Relaxed structures from a DFT study of the step Si2H6(g) → SiH3* + SiH3* (at the two atoms of one dimer (bare Si and bare Si)) on otherwise H-covered Si0.25Ge0.75(001)-2×1

They can include metastable forms, forms that only their symmetry keeps from distorting, and reference structures, such as a clean host or a free molecule. Many lattices were held, and may come from another functional. Learned potentials proposed many of the starting structures, and made any amorphous part.

A slab (83 Ge, 52 H and 31 Si atoms), relaxed in r2SCAN+rVV10 with the first 64 atoms held:
166
Lattice="15.8444 0 0 0 15.8444 0 0 0 22" pbc="T T F"
H 1.981 0.81 4.75
H 5.942 0.81 4.75
H 9.903 0.81 4.75
H 13.864 0.81 4.75
H 1.981 3.152 4.75
H 5.942 3.152 4.75
H 9.903 3.152 4.75
H 13.864 3.152 4.75
H 1.981 4.771 4.75
H 5.942 4.809 4.782
H 9.903 4.771 4.75
H 13.864 4.771 4.75
H 1.981 7.113 4.75
H 5.942 7.075 4.782
H 9.903 7.113 4.75
H 13.864 7.113 4.75
H 1.981 8.732 4.75
H 5.942 8.732 4.75
H 9.903 8.732 4.75
H 13.864 8.77 4.782
H 13.864 11.036 4.782
H 1.981 11.074 4.75
H 5.942 11.074 4.75
H 9.903 11.074 4.75
H 1.981 12.731 4.782
H 5.942 12.731 4.782
H 9.903 12.693 4.75
H 13.864 12.693 4.75
H 1.981 14.997 4.782
H 5.942 14.997 4.782
H 9.903 15.035 4.75
H 13.864 15.035 4.75
Ge 1.981 1.981 5.75
Ge 5.942 1.981 5.75
Ge 9.903 1.981 5.75
Ge 13.864 1.981 5.75
Ge 1.981 5.942 5.75
Si 5.942 5.942 5.75
Ge 9.903 5.942 5.75
Ge 13.864 5.942 5.75
Ge 1.981 9.903 5.75
Ge 5.942 9.903 5.75
Ge 9.903 9.903 5.75
Si 13.864 9.903 5.75
Si 1.981 13.864 5.75
Si 5.942 13.864 5.75
Ge 9.903 13.864 5.75
Ge 13.864 13.864 5.75
Ge 0 1.981 7.151
Ge 3.961 1.981 7.151
Si 7.922 1.981 7.151
Ge 11.883 1.981 7.151
Ge 0 5.942 7.151
Si 3.961 5.942 7.151
Ge 7.922 5.942 7.151
Ge 11.883 5.942 7.151
Ge 0 9.903 7.151
Ge 3.961 9.903 7.151
Ge 7.922 9.903 7.151
Si 11.883 9.903 7.151
Ge 0 13.864 7.151
Ge 3.961 13.864 7.151
Si 7.922 13.864 7.151
Ge 11.883 13.864 7.151
Si 7.888 0 8.471
Si 15.812 0.004 8.549
Ge 7.884 3.934 8.542
Ge 3.998 3.992 8.538
Ge 3.964 7.895 8.548
Ge 11.921 7.948 8.54
Ge 7.898 11.91 8.541
Si 11.917 11.856 8.492
Si 15.841 11.879 8.53
Ge 3.957 0.001 8.571
Ge 11.94 0 8.581
Ge 11.921 3.962 8.573
Ge 15.804 3.961 8.567
Ge 0.006 7.924 8.576
Ge 7.894 7.922 8.567
Ge 3.951 11.879 8.575
Si 1.932 15.831 9.834
Ge 9.855 15.812 9.841
Ge 1.986 3.976 9.88
Ge 9.892 3.955 9.884
Si 1.992 7.955 9.887
Ge 9.913 7.954 9.9
Si 1.934 11.855 9.854
Ge 9.947 11.885 9.856
Ge 13.868 11.886 9.948
Si 13.909 0.029 10.008
Ge 5.932 7.914 10.042
Ge 13.875 7.919 10.043
Ge 5.937 11.892 10.044
Ge 5.976 15.841 10.002
Ge 13.866 3.932 10.088
Ge 5.941 3.962 10.059
Ge 1.98 1.941 11.2
Ge 9.879 1.954 11.231
Ge 1.973 5.99 11.236
Si 1.98 9.912 11.168
Si 9.911 9.929 11.212
Ge 1.984 13.852 11.17
Si 9.876 13.855 11.196
Ge 9.918 5.947 11.252
Ge 13.863 13.89 11.412
Si 13.866 1.927 11.454
Ge 5.915 1.965 11.507
Ge 5.959 5.949 11.527
Ge 13.901 5.946 11.534
Ge 5.952 9.899 11.492
Ge 13.867 9.927 11.469
Ge 5.961 13.875 11.51
Si 3.817 1.95 12.738
Ge 0.075 1.975 12.743
Ge 11.801 1.957 12.743
Ge 0.149 9.876 12.727
Ge 3.815 9.913 12.726
Ge 11.747 9.895 12.746
Ge 0.104 13.856 12.745
Si 3.836 13.879 12.71
Si 8.082 13.853 12.721
Ge 11.746 13.871 12.696
Ge 8.02 1.942 12.822
Ge 3.85 5.942 12.809
Si 0.14 5.977 12.78
Ge 8.061 5.971 12.836
Ge 11.79 5.972 12.82
Ge 8.08 9.924 12.758
Ge 3.212 3.902 14.004
Ge 11.188 3.943 14.046
Ge 0.714 3.984 13.994
Si 0.723 7.908 13.984
Ge 3.167 7.943 14.043
Si 11.125 7.949 14.023
Si 8.721 7.965 14.028
Ge 0.753 11.873 14.013
Ge 3.244 11.933 13.981
Si 8.661 11.93 13.962
Ge 11.108 11.901 13.998
Ge 0.737 15.841 14.023
Ge 3.236 15.829 13.979
Si 8.664 15.773 13.977
Ge 11.114 15.826 14.013
Ge 8.688 3.944 14.084
H 8.113 11.946 15.35
H 0.17 3.967 15.441
H 0.178 7.952 15.371
H 3.821 11.924 15.415
H 11.665 11.94 15.44
H 8.135 15.713 15.371
H 3.802 15.808 15.417
H 3.743 3.869 15.456
H 8.172 3.941 15.543
H 11.747 3.892 15.488
H 3.695 8.01 15.493
H 0.204 11.852 15.458
H 0.209 15.83 15.477
H 11.663 15.789 15.458
H 13.464 7.963 16.147
H 6.387 8.132 16.15
Si 7.871 8.047 16.199
Si 11.979 7.995 16.193
H 8.393 9.241 16.915
H 11.549 9.227 16.903
H 8.255 6.831 16.96
H 11.501 6.814 16.959

A slab (83 Ge, 52 H and 31 Si atoms), relaxed in rev-vdW-DF2 with the first 64 atoms held:
166
Lattice="15.8444 0 0 0 15.8444 0 0 0 22" pbc="T T F"
H 1.981 0.81 4.75
H 5.942 0.81 4.75
H 9.903 0.81 4.75
H 13.864 0.81 4.75
H 1.981 3.152 4.75
H 5.942 3.152 4.75
H 9.903 3.152 4.75
H 13.864 3.152 4.75
H 1.981 4.771 4.75
H 5.942 4.809 4.782
H 9.903 4.771 4.75
H 13.864 4.771 4.75
H 1.981 7.113 4.75
H 5.942 7.075 4.782
H 9.903 7.113 4.75
H 13.864 7.113 4.75
H 1.981 8.732 4.75
H 5.942 8.732 4.75
H 9.903 8.732 4.75
H 13.864 8.77 4.782
H 13.864 11.036 4.782
H 1.981 11.074 4.75
H 5.942 11.074 4.75
H 9.903 11.074 4.75
H 1.981 12.731 4.782
H 5.942 12.731 4.782
H 9.903 12.693 4.75
H 13.864 12.693 4.75
H 1.981 14.997 4.782
H 5.942 14.997 4.782
H 9.903 15.035 4.75
H 13.864 15.035 4.75
Ge 1.981 1.981 5.75
Ge 5.942 1.981 5.75
Ge 9.903 1.981 5.75
Ge 13.864 1.981 5.75
Ge 1.981 5.942 5.75
Si 5.942 5.942 5.75
Ge 9.903 5.942 5.75
Ge 13.864 5.942 5.75
Ge 1.981 9.903 5.75
Ge 5.942 9.903 5.75
Ge 9.903 9.903 5.75
Si 13.864 9.903 5.75
Si 1.981 13.864 5.75
Si 5.942 13.864 5.75
Ge 9.903 13.864 5.75
Ge 13.864 13.864 5.75
Ge 0 1.981 7.151
Ge 3.961 1.981 7.151
Si 7.922 1.981 7.151
Ge 11.883 1.981 7.151
Ge 0 5.942 7.151
Si 3.961 5.942 7.151
Ge 7.922 5.942 7.151
Ge 11.883 5.942 7.151
Ge 0 9.903 7.151
Ge 3.961 9.903 7.151
Ge 7.922 9.903 7.151
Si 11.883 9.903 7.151
Ge 0 13.864 7.151
Ge 3.961 13.864 7.151
Si 7.922 13.864 7.151
Ge 11.883 13.864 7.151
Si 7.892 0 8.483
Si 11.918 11.849 8.511
Ge 3.95 0.001 8.613
Ge 11.942 0 8.625
Si 15.813 0.004 8.581
Ge 7.881 3.929 8.576
Ge 3.996 3.999 8.57
Ge 11.921 3.962 8.613
Ge 15.804 3.961 8.608
Ge 0.015 7.924 8.618
Ge 3.957 7.888 8.582
Ge 7.898 7.921 8.608
Ge 11.921 7.953 8.574
Si 0.007 11.878 8.558
Ge 3.941 11.879 8.616
Ge 7.903 11.916 8.577
Si 1.924 11.848 9.923
Ge 9.962 11.886 9.921
Si 1.921 15.825 9.897
Ge 9.842 15.808 9.907
Ge 1.987 3.978 9.957
Ge 9.889 3.953 9.959
Si 1.996 7.962 9.963
Ge 9.917 7.961 9.981
Ge 13.87 11.885 9.984
Si 13.921 0.034 10.058
Ge 5.939 3.963 10.127
Ge 5.928 7.911 10.103
Ge 13.876 7.918 10.106
Ge 5.937 11.896 10.106
Ge 5.99 15.839 10.051
Ge 13.865 3.926 10.164
Ge 1.974 1.927 11.302
Ge 9.868 1.949 11.345
Ge 1.976 6 11.346
Si 1.983 9.915 11.26
Si 9.915 9.938 11.314
Ge 1.982 13.847 11.266
Si 9.87 13.853 11.292
Ge 9.925 5.945 11.368
Si 13.864 1.91 11.534
Ge 13.862 13.893 11.479
Ge 5.91 1.958 11.599
Ge 13.91 5.948 11.636
Ge 5.966 5.951 11.629
Ge 5.957 9.898 11.582
Ge 13.867 9.936 11.555
Ge 5.969 13.88 11.605
Ge 0.151 9.869 12.845
Ge 3.817 9.915 12.847
Si 8.087 13.849 12.839
Si 3.842 13.884 12.821
Ge 11.748 13.871 12.806
Si 3.816 1.94 12.856
Ge 11.814 1.948 12.866
Ge 0.054 1.971 12.868
Si 0.14 5.985 12.91
Ge 8.084 9.927 12.884
Ge 11.75 9.891 12.874
Ge 0.09 13.853 12.871
Ge 8.004 1.935 12.97
Ge 3.859 5.941 12.953
Ge 8.062 5.977 12.983
Ge 11.806 5.978 12.966
Si 0.705 7.905 14.139
Ge 3.263 11.945 14.134
Si 8.647 11.94 14.112
Ge 3.25 15.823 14.131
Si 8.651 15.754 14.13
Ge 3.215 3.884 14.16
Ge 11.217 3.935 14.221
Ge 0.689 3.988 14.15
Ge 3.164 7.95 14.214
Si 8.724 7.977 14.19
Si 11.131 7.954 14.186
Ge 0.745 11.867 14.176
Ge 11.111 11.904 14.156
Ge 0.722 15.839 14.191
Ge 11.118 15.818 14.175
Ge 8.685 3.94 14.27
H 0.123 7.958 15.525
H 8.068 11.961 15.501
H 8.099 15.671 15.528
H 3.77 3.833 15.626
H 0.116 3.974 15.611
H 0.168 11.84 15.635
H 3.88 11.941 15.576
H 11.691 11.956 15.612
H 3.854 15.797 15.577
H 11.69 15.771 15.634
H 8.152 3.942 15.747
H 11.806 3.871 15.675
H 3.711 8.04 15.681
H 0.174 15.824 15.662
H 13.512 7.989 16.287
H 6.337 8.143 16.273
Si 12.017 8.009 16.356
Si 7.831 8.066 16.356
H 8.21 6.842 17.13
H 11.552 6.813 17.128
H 11.581 9.247 17.077
H 8.336 9.273 17.084

A slab (83 Ge, 52 H and 31 Si atoms), relaxed in PBEsol with the first 64 atoms held:
166
Lattice="15.8444 0 0 0 15.8444 0 0 0 22" pbc="T T F"
H 1.981 0.81 4.75
H 5.942 0.81 4.75
H 9.903 0.81 4.75
H 13.864 0.81 4.75
H 1.981 3.152 4.75
H 5.942 3.152 4.75
H 9.903 3.152 4.75
H 13.864 3.152 4.75
H 1.981 4.771 4.75
H 5.942 4.809 4.782
H 9.903 4.771 4.75
H 13.864 4.771 4.75
H 1.981 7.113 4.75
H 5.942 7.075 4.782
H 9.903 7.113 4.75
H 13.864 7.113 4.75
H 1.981 8.732 4.75
H 5.942 8.732 4.75
H 9.903 8.732 4.75
H 13.864 8.77 4.782
H 13.864 11.036 4.782
H 1.981 11.074 4.75
H 5.942 11.074 4.75
H 9.903 11.074 4.75
H 1.981 12.731 4.782
H 5.942 12.731 4.782
H 9.903 12.693 4.75
H 13.864 12.693 4.75
H 1.981 14.997 4.782
H 5.942 14.997 4.782
H 9.903 15.035 4.75
H 13.864 15.035 4.75
Ge 1.981 1.981 5.75
Ge 5.942 1.981 5.75
Ge 9.903 1.981 5.75
Ge 13.864 1.981 5.75
Ge 1.981 5.942 5.75
Si 5.942 5.942 5.75
Ge 9.903 5.942 5.75
Ge 13.864 5.942 5.75
Ge 1.981 9.903 5.75
Ge 5.942 9.903 5.75
Ge 9.903 9.903 5.75
Si 13.864 9.903 5.75
Si 1.981 13.864 5.75
Si 5.942 13.864 5.75
Ge 9.903 13.864 5.75
Ge 13.864 13.864 5.75
Ge 0 1.981 7.151
Ge 3.961 1.981 7.151
Si 7.922 1.981 7.151
Ge 11.883 1.981 7.151
Ge 0 5.942 7.151
Si 3.961 5.942 7.151
Ge 7.922 5.942 7.151
Ge 11.883 5.942 7.151
Ge 0 9.903 7.151
Ge 3.961 9.903 7.151
Ge 7.922 9.903 7.151
Si 11.883 9.903 7.151
Ge 0 13.864 7.151
Ge 3.961 13.864 7.151
Si 7.922 13.864 7.151
Ge 11.883 13.864 7.151
Si 7.886 0 8.469
Ge 4 3.995 8.545
Ge 11.923 7.95 8.549
Si 11.919 11.854 8.495
Si 15.842 11.879 8.535
Ge 3.955 0.001 8.582
Ge 11.941 0 8.593
Si 15.809 0.004 8.554
Ge 7.881 3.932 8.552
Ge 11.923 3.962 8.585
Ge 15.801 3.961 8.579
Ge 0.007 7.923 8.588
Ge 3.963 7.892 8.557
Ge 7.895 7.922 8.579
Ge 3.947 11.879 8.587
Ge 7.899 11.912 8.552
Si 1.926 15.828 9.845
Ge 1.986 3.977 9.898
Ge 9.891 3.955 9.905
Si 1.994 7.958 9.905
Ge 9.915 7.957 9.922
Si 1.929 11.853 9.869
Ge 9.953 11.885 9.874
Ge 9.848 15.808 9.854
Si 13.913 0.031 10.019
Ge 13.868 11.886 9.956
Ge 5.98 15.84 10.012
Ge 13.864 3.929 10.113
Ge 5.94 3.963 10.08
Ge 5.93 7.912 10.06
Ge 13.875 7.918 10.062
Ge 5.937 11.894 10.061
Ge 1.977 1.934 11.223
Si 1.981 9.913 11.189
Si 9.912 9.931 11.242
Ge 1.983 13.85 11.19
Si 9.871 13.854 11.22
Ge 9.874 1.95 11.261
Ge 9.921 5.949 11.287
Ge 1.973 5.993 11.263
Ge 13.863 13.892 11.427
Si 13.864 1.919 11.475
Ge 5.912 1.961 11.53
Ge 5.953 9.899 11.516
Ge 13.867 9.93 11.491
Ge 5.961 13.878 11.534
Ge 5.96 5.95 11.558
Ge 13.905 5.946 11.565
Si 3.835 13.882 12.732
Si 8.081 13.852 12.748
Ge 11.744 13.871 12.72
Si 3.813 1.946 12.765
Ge 0.069 1.973 12.772
Ge 11.803 1.951 12.774
Ge 3.848 5.941 12.846
Si 0.143 5.98 12.813
Ge 0.151 9.873 12.753
Ge 3.813 9.915 12.753
Ge 8.081 9.924 12.792
Ge 11.749 9.892 12.78
Ge 0.101 13.854 12.774
Ge 8.014 1.939 12.859
Ge 8.062 5.974 12.878
Ge 11.795 5.973 12.863
Ge 3.207 3.895 14.038
Ge 0.71 3.985 14.029
Si 0.722 7.908 14.019
Ge 0.756 11.871 14.048
Ge 3.245 11.939 14.012
Si 8.662 11.935 13.991
Ge 11.104 11.902 14.031
Ge 3.235 15.827 14.01
Si 8.664 15.766 14.007
Ge 8.69 3.941 14.128
Ge 11.189 3.936 14.087
Ge 3.163 7.946 14.083
Si 8.726 7.971 14.073
Si 11.124 7.951 14.068
Ge 0.737 15.84 14.06
Ge 11.108 15.821 14.051
H 0.156 7.957 15.414
H 8.111 11.952 15.393
H 8.13 15.697 15.415
H 3.74 3.856 15.504
H 11.75 3.881 15.544
H 0.163 3.966 15.49
H 3.706 8.023 15.544
H 0.205 11.848 15.508
H 3.828 11.932 15.459
H 11.66 11.945 15.488
H 0.209 15.827 15.529
H 3.807 15.803 15.46
H 11.658 15.781 15.511
H 8.176 3.941 15.602
Si 11.979 8.008 16.242
H 13.479 7.98 16.196
H 6.378 8.123 16.201
Si 7.877 8.053 16.248
H 8.275 6.828 17.018
H 11.5 6.817 17.02
H 8.392 9.263 16.971
H 11.542 9.253 16.955
